Relaxed point defects in Ag2BaSiTe4 (I222)

Each is one defect in a periodic cell, named by the atoms that it adds and removes. Nearby atoms may have rearranged, and its site needn't be the most stable one. Unless it was free, the lattice is the bulk crystal's, which may come from another functional.

One interstitial H atom (Ag12Ba6HSi6Te24, charge +1), relaxed in r2SCAN+rVV10:
49
Lattice="0 8.7767 7.6026 0 -8.7767 7.6026 11.3172 -4.3884 3.8013" pbc="T T T"
Te 1.489 1.485 2.404
Ag 3.72 -1.946 3.711
Si 0.028 0.043 3.848
Ba 0.027 -4.315 3.885
Ba 7.485 -4.45 3.995
Te 9.127 -1.427 5.223
Te 1.523 -1.33 5.328
Te 6.083 1.284 5.328
Te 2.403 -5.865 6.099
Te 9.968 -5.802 6.128
Te 5.158 -2.893 6.135
Te 2.41 2.929 6.144
Ag 0.051 -2.713 7.43
Ag 7.587 -6.23 7.458
Ag 7.566 -2.528 7.474
Ag 7.639 2.34 7.48
Ag 0.013 2.512 7.462
Ag 0.018 6.318 7.501
Si 3.797 -4.404 7.61
Si 3.808 4.399 7.615
Ba 3.767 -8.779 7.746
Ba 3.774 0.011 7.729
Ag 0.254 -5.689 7.788
Ba 11.311 -0.001 7.767
Te 5.388 3.052 9.034
Te 5.341 -5.755 9.063
Te 2.253 -3.098 9.108
Te 9.784 -3.035 9.114
Te 2.275 5.731 9.09
H 10.545 -10.986 9.899
Te 8.939 -7.322 9.912
Te 6.152 -1.479 9.928
Te 1.423 1.542 9.95
Te 8.939 1.474 9.947
Te 6.15 -10.28 9.98
Ag 3.912 1.835 11.167
Ag 3.895 -6.756 11.335
Ag 3.752 -1.84 11.267
Si 0.084 -0.034 11.349
Si 7.584 -8.799 11.415
Si 7.535 0.001 11.412
Ba 7.547 -4.397 11.548
Te 1.53 -1.331 12.906
Te 9.09 -1.313 12.882
Te 6.02 1.309 12.931
Te 9.98 -5.866 13.686
Te 5.131 -2.926 13.665
Ag 7.328 -1.865 15.039
Te 9.575 -3.236 16.486

One interstitial H atom (Ag12Ba6HSi6Te24, charge -1), relaxed in r2SCAN+rVV10:
49
Lattice="0 8.7767 7.6026 0 -8.7767 7.6026 11.3172 -4.3884 3.8013" pbc="T T T"
Te 1.552 1.545 2.644
Ag 3.681 -1.674 3.516
Ba 0.014 -4.418 3.878
Ba 7.567 -4.384 3.897
Si 0.023 0.01 3.929
Ag 3.979 1.34 3.921
Te 9.215 -1.506 5.271
Te 1.562 -1.414 5.325
Te 6.263 1.294 5.44
Te 2.416 2.969 6.108
Te 2.216 -5.878 6.166
Te 5.157 -3.013 6.162
Te 9.825 -5.851 6.35
Ag 7.64 -2.73 7.365
Ag 0.003 -2.447 7.544
Ag 0.054 2.503 7.506
Ag 7.395 -6.188 7.623
Si 3.718 -4.475 7.611
Si 3.71 4.46 7.638
Ba 3.49 -8.767 7.668
Ba 3.802 0.01 7.68
Ba 11.29 0.015 7.734
Ag 7.634 2.916 7.764
Te 2.133 5.812 9.046
Te 2.271 -3.079 9.089
Te 5.225 3.078 9.114
Te 5.145 -5.861 9.164
Te 9.796 -3.042 9.181
Te 6.308 -1.342 9.822
Te 8.96 -7.386 9.941
Te 1.438 1.478 9.854
Te 6.151 -10.246 9.96
Te 9.092 1.592 9.995
Ag 3.931 -1.736 11.054
Si 0.047 -0.006 11.316
Ag 11.213 -11.673 11.42
Ba 7.459 -4.393 11.449
Si 7.613 0.115 11.421
Ag 11.199 2.794 11.414
Si 7.644 -8.88 11.463
Ag 3.705 2.066 11.453
Te 1.663 -1.448 12.592
Te 9.07 -1.329 12.854
Te 6.049 1.387 12.921
Te 9.861 -5.823 13.694
Te 5.103 -2.849 13.73
Ag 7.548 -2.801 14.932
H 0.782 -0.051 15.181
Te 9.777 -3.012 16.533
